Relaxed structures: RbAg2AuS2

In RbAg2AuS2, a fraction x of the Rb atoms was replaced by Na. Every composition used one cell of 12 atoms with 2 of these sites, and the atoms and the lattice relaxed.

RbAg2AuS2 (C2/m), relaxed in HSE06 (our DFT code):
{"group": "C2/m", "cell": {"a": 10.588, "b": 5.878, "c": 5.99, "beta": 90.87}, "sites": [["Ag", "4f", 0.25, 0.25, 0.5], ["Au", "2d", 0, 0.5, 0.5], ["Rb", "2a", 0, 0, 0], ["S", "4i", 0.16, 0.5, 0.7707]]}

RbAg2AuS2 (C2/m), relaxed in PBEsol (our DFT code):
{"group": "C2/m", "cell": {"a": 10.214, "b": 5.738, "c": 5.629, "beta": 91.43}, "sites": [["Ag", "4f", 0.25, 0.25, 0.5], ["Au", "2d", 0, 0.5, 0.5], ["Rb", "2a", 0, 0, 0], ["S", "4i", 0.1639, 0.5, 0.7939]]}

RbAg2AuS2 (C2/m), relaxed in HSE12 (our DFT code):
{"group": "C2/m", "cell": {"a": 10.592, "b": 5.873, "c": 5.974, "beta": 90.83}, "sites": [["Ag", "4f", 0.25, 0.25, 0.5], ["Au", "2d", 0, 0.5, 0.5], ["Rb", "2a", 0, 0, 0], ["S", "4i", 0.1597, 0.5, 0.771]]}

RbAg2AuS2 (C2/m), relaxed in BLYP (SIESTA):
{"group": "C2/m", "cell": {"a": 10.782, "b": 5.958, "c": 5.816, "beta": 90.68}, "sites": [["Ag", "4f", 0.25, 0.25, 0.5], ["Au", "2d", 0, 0.5, 0.5], ["Rb", "2a", 0, 0, 0], ["S", "4i", 0.1608, 0.5, 0.793]]}

RbNaAg4Au2S4 (C2/m), unstable to distortion according to a learned potential, relaxed in PBEsol (our DFT code):
{"group": "C2/m", "cell": {"a": 14.58, "b": 5.672, "c": 10.186, "beta": 133.15}, "sites": [["Ag", "4e", 0.25, 0.25, 0], ["Ag", "4f", 0.25, 0.25, 0.5], ["Au", "4i", 0.2478, 0, 0.7506], ["Na", "2a", 0, 0, 0], ["Rb", "2d", 0, 0.5, 0.5], ["S", "4i", 0.0913, 0, 0.7584], ["S", "4i", 0.0947, 0.5, 0.2522]]}

RbNaAg4Au2S4 (C2/m), unstable to distortion according to a learned potential, relaxed in r2SCAN (our DFT code):
{"group": "C2/m", "cell": {"a": 14.872, "b": 5.691, "c": 10.344, "beta": 132.78}, "sites": [["Ag", "4e", 0.25, 0.25, 0], ["Ag", "4f", 0.25, 0.25, 0.5], ["Au", "4i", 0.2464, 0, 0.75], ["Na", "2a", 0, 0, 0], ["Rb", "2d", 0, 0.5, 0.5], ["S", "4i", 0.0931, 0, 0.7597], ["S", "4i", 0.0982, 0.5, 0.2521]]}

RbNaAg4Au2S4 (C2/m), unstable to distortion according to a learned potential, relaxed in HSE12 (our DFT code):
{"group": "C2/m", "cell": {"a": 15.444, "b": 5.718, "c": 10.787, "beta": 132.67}, "sites": [["Ag", "4e", 0.25, 0.25, 0], ["Ag", "4f", 0.25, 0.25, 0.5], ["Au", "4i", 0.2494, 0.5, 0.2508], ["Na", "2a", 0, 0, 0], ["Rb", "2d", 0, 0.5, 0.5], ["S", "4i", 0.1068, 0.5, 0.9588], ["S", "4i", 0.1073, 0, 0.4558]]}

RbNaAg4Au2S4 (C2/m), unstable to distortion according to a learned potential, relaxed in BLYP (SIESTA):
{"group": "C2/m", "cell": {"a": 15.61, "b": 5.813, "c": 10.832, "beta": 133.84}, "sites": [["Ag", "4e", 0.25, 0.25, 0], ["Ag", "4f", 0.25, 0.25, 0.5], ["Au", "4i", 0.249, 0, 0.7467], ["Na", "2a", 0, 0, 0], ["Rb", "2d", 0, 0.5, 0.5], ["S", "4i", 0.0961, 0, 0.4363], ["S", "4i", 0.0977, 0.5, 0.9458]]}

NaAg2AuS2 (C2/m), relaxed in HSE06 (our DFT code):
{"group": "C2/m", "cell": {"a": 11.37, "b": 5.495, "c": 5.45, "beta": 96.03}, "sites": [["Ag", "4f", 0.25, 0.25, 0.5], ["Au", "2d", 0, 0.5, 0.5], ["Na", "2a", 0, 0, 0], ["S", "4i", 0.1334, 0.5, 0.2062]]}

NaAg2AuS2 (C2/m), relaxed in PBEsol (our DFT code) (doubtful: it relaxed to a cell whose proportions differ from the given one's by over 8%):
{"group": "C2/m", "cell": {"a": 10.33, "b": 5.515, "c": 5.045, "beta": 90.33}, "sites": [["Ag", "4f", 0.25, 0.25, 0.5], ["Au", "2d", 0, 0.5, 0.5], ["Na", "2a", 0, 0, 0], ["S", "4i", 0.1543, 0.5, 0.1665]]}

NaAg2AuS2 (C2/m), relaxed in r2SCAN (our DFT code):
{"group": "C2/m", "cell": {"a": 10.713, "b": 5.47, "c": 5.177, "beta": 91.11}, "sites": [["Ag", "4f", 0.25, 0.25, 0.5], ["Au", "2d", 0, 0.5, 0.5], ["Na", "2a", 0, 0, 0], ["S", "4i", 0.1478, 0.5, 0.1754]]}

NaAg2AuS2 (C2/m), relaxed in HSE12 (our DFT code):
{"group": "C2/m", "cell": {"a": 11.394, "b": 5.489, "c": 5.423, "beta": 95.95}, "sites": [["Ag", "4f", 0.25, 0.25, 0.5], ["Au", "2d", 0, 0.5, 0.5], ["Na", "2a", 0, 0, 0], ["S", "4i", 0.1334, 0.5, 0.2056]]}

NaAg2AuS2 (C2/m), relaxed in BLYP (SIESTA):
{"group": "C2/m", "cell": {"a": 11.38, "b": 5.569, "c": 5.336, "beta": 93.82}, "sites": [["Ag", "4f", 0.25, 0.25, 0.5], ["Au", "2d", 0, 0.5, 0.5], ["Na", "2a", 0, 0, 0], ["S", "4i", 0.1395, 0.5, 0.1809]]}
